Relaxed crystal structures

PBrCl4 (P-43m), relaxed in r2SCAN+D4:
{"group": "P-43m", "cell": {"a": 5.789}, "sites": [["P", "1a", 0, 0, 0], ["Br", "1b", 0.5, 0.5, 0.5], ["Cl", "4e", 0.1977, 0.1977, 0.1977]]}

AsBrCl4 (P-43m), relaxed in r2SCAN+D4:
{"group": "P-43m", "cell": {"a": 5.893}, "sites": [["As", "1a", 0, 0, 0], ["Br", "1b", 0.5, 0.5, 0.5], ["Cl", "4e", 0.2102, 0.2102, 0.2102]]}

PCl13 (I-4), relaxed in r2SCAN+D4:
{"group": "I-4", "cell": {"a": 11.132, "c": 6.833}, "sites": [["P", "2c", 0, 0.5, 0.25], ["Cl", "2a", 0, 0, 0], ["Cl", "8g", -0.0775, 0.3797, 0.0856], ["Cl", "8g", 0.1535, 0.0939, 0.2515], ["Cl", "8g", 0.2755, 0.171, 0.4433]]}

PCl17 (R3), relaxed in r2SCAN+D4:
{"group": "R3", "cell": {"a": 12.081, "c": 11.71}, "sites": [["P", "3a", 0, 0, 0.551], ["Cl", "3a", 0, 0, -0.0003], ["Cl", "3a", 0, 0, 0.3849], ["Cl", "9b", 0.1485, 0.1561, 0.6051], ["Cl", "9b", 0.1898, 0.1559, 0.1681], ["Cl", "9b", 0.3074, 0.2397, 0.3049], ["Cl", "9b", -0.1662, -0.2072, -0.1416], ["Cl", "9b", -0.2983, -0.3502, -0.2422]]}

PBr2Cl11 (C2), relaxed in r2SCAN+D3:
{"group": "I2", "cell": {"a": 10.586, "b": 6.848, "c": 12.01, "beta": 86.28}, "sites": [["P", "2b", 0.5, 0.25, 0], ["Cl", "2a", 0, 0.0147, 0], ["Cl", "4c", 0.3725, 0.0857, -0.0636], ["Cl", "4c", 0.0814, -0.0854, 0.3841], ["Br", "4c", 0.0831, 0.2413, 0.1527], ["Cl", "4c", 0.1622, 0.4254, 0.2871], ["Cl", "4c", -0.149, -0.2728, 0.1048], ["Cl", "4c", -0.2573, -0.4797, 0.1876]]}

PBr2Cl11 (C2), relaxed in r2SCAN+D4:
{"group": "I2", "cell": {"a": 10.626, "b": 6.882, "c": 11.999, "beta": 86.29}, "sites": [["P", "2b", 0.5, 0.25, 0], ["Cl", "2a", 0, 0.0148, 0], ["Cl", "4c", 0.373, 0.0866, -0.0638], ["Cl", "4c", 0.0811, -0.0864, 0.3839], ["Br", "4c", 0.0833, 0.2408, 0.1526], ["Cl", "4c", 0.1622, 0.4249, 0.2868], ["Cl", "4c", -0.1494, -0.2714, 0.1048], ["Cl", "4c", -0.2574, -0.4777, 0.1871]]}

PBr3Cl14 (R3), relaxed in r2SCAN+D3:
{"group": "R3", "cell": {"a": 12.287, "c": 11.588}, "sites": [["P", "3a", 0, 0, 0.551], ["Cl", "3a", 0, 0, -0.0198], ["Cl", "3a", 0, 0, 0.3827], ["Cl", "9b", 0.1437, 0.1552, 0.6057], ["Cl", "9b", 0.1951, 0.1677, 0.1673], ["Br", "9b", 0.3198, 0.2503, 0.3185], ["Cl", "9b", -0.1662, -0.2045, -0.1451], ["Cl", "9b", -0.3002, -0.3514, -0.2419]]}

PBr3Cl14 (R3), relaxed in r2SCAN+D3:
{"group": "R3", "cell": {"a": 11.31, "c": 14.275}, "sites": [["P", "3a", 0, 0, 0.551], ["Cl", "3a", 0, 0, 0.124], ["Cl", "3a", 0, 0, 0.4151], ["Cl", "9b", 0.1507, 0.1721, 0.5962], ["Cl", "9b", 0.2019, 0.1482, 0.2348], ["Cl", "9b", 0.3564, 0.2466, 0.3361], ["Cl", "9b", -0.1407, -0.1965, -0.1833], ["Br", "9b", -0.3333, -0.347, -0.2483]]}

PBr3Cl14 (R3), relaxed in r2SCAN+D4:
{"group": "R3", "cell": {"a": 12.324, "c": 11.606}, "sites": [["P", "3a", 0, 0, 0.551], ["Cl", "3a", 0, 0, -0.0197], ["Cl", "3a", 0, 0, 0.383], ["Cl", "9b", 0.1436, 0.1545, 0.6056], ["Cl", "9b", 0.1954, 0.1683, 0.1674], ["Br", "9b", 0.3197, 0.2506, 0.3184], ["Cl", "9b", -0.166, -0.204, -0.1446], ["Cl", "9b", -0.2995, -0.3508, -0.2413]]}

PBr6Cl11 (R3), relaxed in r2SCAN+D3:
{"group": "R3", "cell": {"a": 12.08, "c": 12.448}, "sites": [["P", "3a", 0, 0, 0.551], ["Cl", "3a", 0, 0, 0.0482], ["Cl", "3a", 0, 0, 0.3951], ["Cl", "9b", 0.1407, 0.1617, 0.6026], ["Cl", "9b", 0.1857, 0.1454, 0.1881], ["Br", "9b", 0.3258, 0.2384, 0.3229], ["Cl", "9b", -0.1639, -0.2188, -0.1655], ["Br", "9b", -0.3351, -0.3687, -0.2473]]}

PBr7Cl10 (R3), relaxed in r2SCAN+D3:
{"group": "R3", "cell": {"a": 12.054, "c": 12.757}, "sites": [["P", "3a", 0, 0, 0.551], ["Br", "3a", 0, 0, 0.0544], ["Cl", "3a", 0, 0, 0.3988], ["Cl", "9b", 0.1403, 0.1624, 0.6015], ["Cl", "9b", 0.1875, 0.1461, 0.1954], ["Br", "9b", 0.328, 0.2402, 0.3293], ["Cl", "9b", -0.1651, -0.2173, -0.1699], ["Br", "9b", -0.3392, -0.3695, -0.2471]]}

AsBr3Cl14 (R3), relaxed in r2SCAN+D4:
{"group": "R3", "cell": {"a": 12.363, "c": 11.634}, "sites": [["As", "3a", 0, 0, 0.551], ["Cl", "3a", 0, 0, -0.0214], ["Cl", "3a", 0, 0, 0.3713], ["Cl", "9b", 0.1584, 0.1636, 0.6067], ["Cl", "9b", 0.1955, 0.166, 0.1602], ["Br", "9b", 0.3194, 0.2497, 0.3101], ["Cl", "9b", -0.1692, -0.2077, -0.1443], ["Cl", "9b", -0.3026, -0.3556, -0.2377]]}
